Relaxed structures: Cd0.125Zn0.875O/ZnO on Cd0.125Zn0.875O(10−10)

Each layer is strained to the substrate's lattice, and an alloy is one quasirandom cell.

A superlattice of the two layers (Cd4O64Zn60), relaxed in r2SCAN:
128
Lattice="10.582 0 0 0 6.548 0 0 0 22.3277" pbc="T T T"
Zn 4.027 1.692 0.9
O 0.607 1.788 0.862
O 0.607 4.759 0.862
Zn 4.027 4.856 0.899
O 6.01 1.648 0.975
Zn 9.228 1.673 0.963
O 6.01 4.899 0.975
Zn 9.228 4.876 0.963
O 3.462 0 1.681
Cd 1.289 0 1.86
Zn 6.667 0 1.855
O 8.668 0 1.878
Zn 1.342 3.274 1.901
O 3.34 3.274 1.892
Zn 6.603 3.274 1.929
O 8.579 3.274 1.927
Cd 4.017 0 3.77
Zn 9.187 0 3.8
O 0.667 3.274 3.765
Zn 3.931 3.274 3.791
O 5.925 3.273 3.797
Zn 9.268 3.274 3.78
O 6.2 6.547 3.773
O 0.589 -0.001 3.908
Zn 1.245 1.649 4.748
Zn 6.644 1.67 4.719
O 8.614 1.662 4.72
Zn 1.245 4.898 4.748
Zn 6.644 4.877 4.719
O 8.614 4.886 4.719
O 3.219 1.74 4.785
O 3.219 4.808 4.785
O 0.57 1.522 6.577
Zn 3.991 1.621 6.587
O 5.98 1.633 6.587
Zn 9.193 1.613 6.609
Zn 3.991 4.928 6.587
O 5.98 4.915 6.587
Zn 9.193 4.936 6.609
O 0.57 5.026 6.577
Zn 1.319 0 7.55
O 3.32 0 7.532
Zn 6.575 0 7.542
O 3.457 3.274 7.458
Zn 6.636 3.274 7.501
O 8.635 3.274 7.543
O 8.546 0 7.555
Cd 1.287 3.274 7.618
O 0.64 0 9.416
Zn 3.925 0 9.425
O 5.918 0 9.414
Zn 9.244 0 9.403
O 6.207 3.274 9.423
Cd 4.029 3.274 9.542
Zn 9.168 3.274 9.463
O 0.57 3.274 9.672
Zn 1.235 1.59 10.435
Zn 6.639 1.591 10.357
O 8.611 1.604 10.367
O 8.611 4.945 10.367
Zn 1.235 4.958 10.435
Zn 6.639 4.956 10.358
O 3.204 1.5 10.458
O 3.204 5.048 10.458
O 5.925 1.633 12.206
Zn 9.227 1.63 12.246
O 5.925 4.915 12.206
Zn 9.227 4.919 12.246
O 0.623 1.618 12.307
Zn 3.934 1.606 12.278
O 0.623 4.93 12.307
Zn 3.934 4.943 12.278
Zn 6.581 0 13.133
O 8.56 0 13.145
Zn 1.303 3.274 13.141
O 3.295 3.274 13.132
Zn 6.583 3.274 13.113
O 8.567 3.275 13.128
Zn 1.316 0 13.189
O 3.295 0.001 13.211
O 0.65 0 15.042
O 5.962 0 15.008
Zn 9.252 0 15
O 0.663 3.274 15.014
Zn 3.969 3.274 14.998
O 5.953 3.274 14.989
Zn 9.261 3.274 14.989
Zn 3.982 0 15.051
Zn 1.33 1.639 15.901
O 3.315 1.646 15.904
Zn 6.625 1.643 15.894
O 8.605 1.642 15.892
Zn 1.33 4.909 15.901
O 3.315 4.902 15.904
Zn 6.625 4.905 15.894
O 8.605 4.907 15.892
O 0.673 1.626 17.759
Zn 3.99 1.632 17.759
O 5.973 1.635 17.763
Zn 9.273 1.635 17.756
O 0.673 4.921 17.759
Zn 3.99 4.916 17.759
O 5.973 4.913 17.763
Zn 9.273 4.913 17.756
Zn 1.342 3.274 18.609
O 3.325 3.274 18.625
O 8.615 3.274 18.647
Zn 1.341 0 18.658
O 3.327 0 18.655
Zn 6.635 0 18.664
O 8.618 0 18.66
Zn 6.637 3.274 18.654
O 0.689 0 20.527
Zn 3.981 0 20.524
O 5.967 0 20.533
Zn 9.285 0 20.529
O 0.672 3.274 20.451
Zn 3.993 3.274 20.473
O 5.973 3.274 20.52
Zn 9.28 3.274 20.515
Zn 6.634 1.64 21.418
O 8.61 1.64 21.412
Zn 1.337 1.668 21.376
O 3.326 1.657 21.386
Zn 1.337 4.879 21.376
O 3.326 4.891 21.386
Zn 6.634 4.907 21.418
O 8.61 4.908 21.412
